Relaxed structures: F-43m YPtSb(110) on R-3m NaHoS2(10-14)

3 cells of YPtSb(110) on 3 of NaHoS2(10-14), with [1-1-2] along [20-2-1]; the film is strained by +3.7% and −0.9% in the plane and −1.0% along its normal. The learned potential PET-MAD placed the film on the substrate, for up to three pairs of terminations. DFT then relaxed up to 6 Å on each side of the interface, with the rest of the substrate held and the rest of the film rigid, and the same atoms of each slab alone.

The interface (21 Ho, 21 Na, 30 Pt, 42 S, 30 Sb and 30 Y atoms), relaxed in r2SCAN+rVV10:
174
Lattice="0 7.9703 0 -11.7973 0 0 0 0 53.76" pbc="T T F"
S -9.828 6.377 6.591
S -5.896 6.377 6.591
S -1.964 6.377 6.591
Na -11.794 4.295 6.718
Na -7.862 4.295 6.718
Na -3.929 4.295 6.718
S -9.831 2.114 6.798
S -5.898 2.114 6.798
S -1.966 2.114 6.798
Ho -11.796 0.184 6.882
Ho -7.863 0.184 6.882
Ho -3.931 0.184 6.882
S -7.865 0.345 9.527
S -3.932 0.345 9.527
S 0 0.345 9.527
Ho -9.831 2.267 9.529
Ho -5.899 2.267 9.529
Ho -1.966 2.267 9.529
Na -9.832 6.213 9.519
Na -5.9 6.213 9.519
Na -1.968 6.213 9.519
S -7.866 4.143 9.619
S -3.934 4.143 9.619
S -0.001 4.143 9.619
S -9.831 2.31 12.293
S -5.899 2.31 12.293
S -1.966 2.31 12.293
Na -7.865 0.209 12.368
Na -3.932 0.209 12.368
Na 0 0.209 12.368
Ho -7.865 4.194 12.368
Ho -3.932 4.194 12.368
Ho 0 4.194 12.368
S -9.831 6.079 12.443
S -5.899 6.079 12.443
S -1.966 6.079 12.443
S -7.865 4.25 15.092
S -3.932 4.25 15.092
S 0 4.25 15.092
S -7.865 0.049 15.242
S -3.932 0.049 15.242
S 0 0.049 15.242
Na -9.831 2.15 15.167
Na -5.899 2.15 15.167
Na -1.966 2.15 15.167
Ho -9.831 6.135 15.167
Ho -5.899 6.135 15.167
Ho -1.966 6.135 15.167
S -9.831 6.191 17.891
S -5.899 6.191 17.891
S -1.966 6.191 17.891
Ho -7.865 0.105 17.966
Ho -3.932 0.105 17.966
Ho 0 0.105 17.966
S -9.831 1.989 18.041
S -5.899 1.989 18.041
S -1.966 1.989 18.041
Na -7.865 4.09 17.966
Na -3.932 4.09 17.966
Na 0 4.09 17.966
S -7.873 0.178 20.677
S -3.91 0.18 20.685
S -0.027 0.162 20.693
Ho -5.904 2.065 20.741
Ho -9.866 2.044 20.808
Ho -1.947 2.083 20.759
S -3.911 3.955 20.812
Na -5.92 6.023 20.779
Na -1.987 6.024 20.781
Na -9.803 6.053 20.816
S -7.909 3.902 20.877
S -11.777 3.973 20.936
Na -7.639 0.001 23.444
S -5.853 2.092 23.371
S -1.9 2.148 23.523
Ho -3.958 3.954 23.495
Na -3.973 7.941 23.501
Na -0.172 7.891 23.476
S -9.969 2.025 23.626
Ho -7.917 3.906 23.596
Ho -11.712 4.181 23.716
S -5.962 5.745 23.698
S -9.673 6.03 23.721
S -2.112 5.804 23.825
Pt -2.853 5.071 26.156
Y -9.689 7.711 26.194
Y -1.846 2.398 26.266
Pt -10.668 2.47 26.335
Sb -7.72 2.644 26.431
Y -5.716 5.386 26.377
Sb -3.844 7.91 26.522
Pt -6.881 0.014 26.639
Sb -11.749 5.126 26.597
Sb -11.615 1.233 28.577
Y -9.638 3.88 28.626
Sb -3.738 3.943 28.556
Y -1.793 6.58 28.618
Y -5.681 1.326 28.688
Pt -2.744 1.32 28.721
Pt -6.695 3.99 28.699
Pt -10.603 6.625 28.685
Sb -7.761 6.552 28.679
Pt -10.646 2.626 30.945
Sb -7.684 2.627 30.945
Y -1.749 2.627 30.944
Sb -11.617 5.284 30.945
Y -5.681 5.283 30.944
Pt -2.781 5.282 30.945
Y -9.614 7.94 30.944
Pt -6.713 7.939 30.945
Sb -3.752 7.941 30.945
Sb -11.617 1.299 33.243
Y -5.681 1.298 33.243
Pt -2.781 1.297 33.243
Y -9.614 3.955 33.243
Pt -6.713 3.954 33.243
Sb -3.752 3.956 33.243
Pt -10.646 6.611 33.243
Sb -7.684 6.612 33.243
Y -1.749 6.612 33.243
Pt -10.646 2.626 35.542
Sb -7.684 2.627 35.542
Y -1.749 2.627 35.541
Sb -11.617 5.284 35.542
Y -5.681 5.283 35.541
Pt -2.781 5.282 35.542
Y -9.614 7.94 35.541
Pt -6.713 7.939 35.542
Sb -3.752 7.941 35.542
Sb -11.617 1.299 37.841
Y -5.681 1.298 37.84
Pt -2.781 1.297 37.841
Y -9.614 3.955 37.84
Pt -6.713 3.954 37.841
Sb -3.752 3.956 37.841
Pt -10.646 6.611 37.841
Sb -7.684 6.612 37.841
Y -1.749 6.612 37.84
Pt -10.646 2.626 40.14
Sb -7.684 2.627 40.139
Y -1.749 2.627 40.139
Sb -11.617 5.284 40.139
Y -5.681 5.283 40.139
Pt -2.781 5.282 40.14
Y -9.614 7.94 40.139
Pt -6.713 7.939 40.14
Sb -3.752 7.941 40.139
Sb -11.617 1.299 42.438
Y -5.681 1.298 42.438
Pt -2.781 1.297 42.438
Y -9.614 3.955 42.438
Pt -6.713 3.954 42.438
Sb -3.752 3.956 42.438
Pt -10.646 6.611 42.438
Sb -7.684 6.612 42.438
Y -1.749 6.612 42.438
Pt -6.688 0.003 44.75
Sb -7.692 2.618 44.72
Pt -10.621 2.66 44.75
Y -1.728 2.651 44.728
Sb -11.624 5.275 44.72
Y -5.66 5.307 44.728
Pt -2.756 5.317 44.75
Sb -3.76 7.931 44.72
Y -9.593 7.964 44.728
Pt -2.747 1.33 46.826
Pt -6.68 3.987 46.826
Pt -10.612 6.644 46.826
Y -5.674 1.301 47.002
Y -9.606 3.958 47.002
Y -1.741 6.615 47.002
Sb -11.64 1.315 47.121
Sb -3.775 3.972 47.121
Sb -7.708 6.629 47.121

The strained slab of F-43m YPtSb(110) alone (30 Pt, 30 Sb and 30 Y atoms), relaxed in r2SCAN+rVV10:
90
Lattice="0 7.9703 0 -11.7973 0 0 0 0 34.56" pbc="T T F"
Sb -3.797 0.031 6.838
Sb -7.729 2.688 6.838
Sb -11.661 5.344 6.838
Y -9.672 0.02 6.979
Y -1.808 2.677 6.979
Y -5.74 5.333 6.979
Pt -6.798 0.011 7.168
Pt -10.732 2.668 7.168
Pt -2.866 5.324 7.168
Sb -11.672 1.296 9.243
Y -5.693 1.322 9.221
Y -9.625 3.979 9.221
Sb -3.807 3.952 9.243
Sb -7.74 6.609 9.243
Y -1.76 6.635 9.221
Pt -2.756 1.362 9.253
Pt -6.688 4.019 9.253
Pt -10.621 6.676 9.253
Pt -10.672 2.652 11.535
Sb -7.711 2.654 11.535
Y -1.776 2.653 11.534
Sb -11.643 5.311 11.535
Y -5.708 5.31 11.534
Pt -2.807 5.309 11.535
Y -9.64 7.967 11.534
Pt -6.74 7.966 11.535
Sb -3.779 7.968 11.535
Sb -11.643 1.326 13.833
Y -5.708 1.325 13.833
Pt -2.807 1.324 13.834
Y -9.64 3.982 13.833
Pt -6.74 3.981 13.834
Sb -3.779 3.982 13.833
Pt -10.672 6.638 13.834
Sb -7.711 6.639 13.833
Y -1.776 6.638 13.833
Pt -10.672 2.652 16.132
Sb -7.711 2.654 16.132
Y -1.776 2.653 16.132
Sb -11.643 5.311 16.132
Y -5.708 5.31 16.132
Pt -2.807 5.309 16.132
Y -9.64 7.967 16.132
Pt -6.74 7.966 16.132
Sb -3.779 7.968 16.132
Sb -11.643 1.326 18.431
Y -5.708 1.325 18.43
Pt -2.807 1.324 18.431
Y -9.64 3.982 18.43
Pt -6.74 3.981 18.431
Sb -3.779 3.982 18.431
Pt -10.672 6.638 18.431
Sb -7.711 6.639 18.431
Y -1.776 6.638 18.43
Pt -10.672 2.652 20.73
Sb -7.711 2.654 20.729
Y -1.776 2.653 20.729
Sb -11.643 5.311 20.729
Y -5.708 5.31 20.729
Pt -2.807 5.309 20.73
Y -9.64 7.967 20.729
Pt -6.74 7.966 20.73
Sb -3.779 7.968 20.729
Sb -11.643 1.326 23.028
Y -5.708 1.325 23.028
Pt -2.807 1.324 23.028
Y -9.64 3.982 23.028
Pt -6.74 3.981 23.028
Sb -3.779 3.982 23.028
Pt -10.672 6.638 23.028
Sb -7.711 6.639 23.028
Y -1.776 6.638 23.028
Y -9.619 0.021 25.318
Pt -6.715 0.03 25.34
Sb -7.719 2.645 25.31
Pt -10.647 2.687 25.34
Y -1.754 2.677 25.318
Sb -11.651 5.301 25.31
Y -5.687 5.334 25.318
Pt -2.783 5.343 25.34
Sb -3.786 7.958 25.31
Pt -2.774 1.357 27.416
Pt -6.706 4.013 27.416
Pt -10.639 6.67 27.416
Y -5.7 1.328 27.592
Y -9.633 3.985 27.592
Y -1.768 6.641 27.592
Sb -11.667 1.342 27.711
Sb -3.802 3.999 27.711
Sb -7.734 6.655 27.711
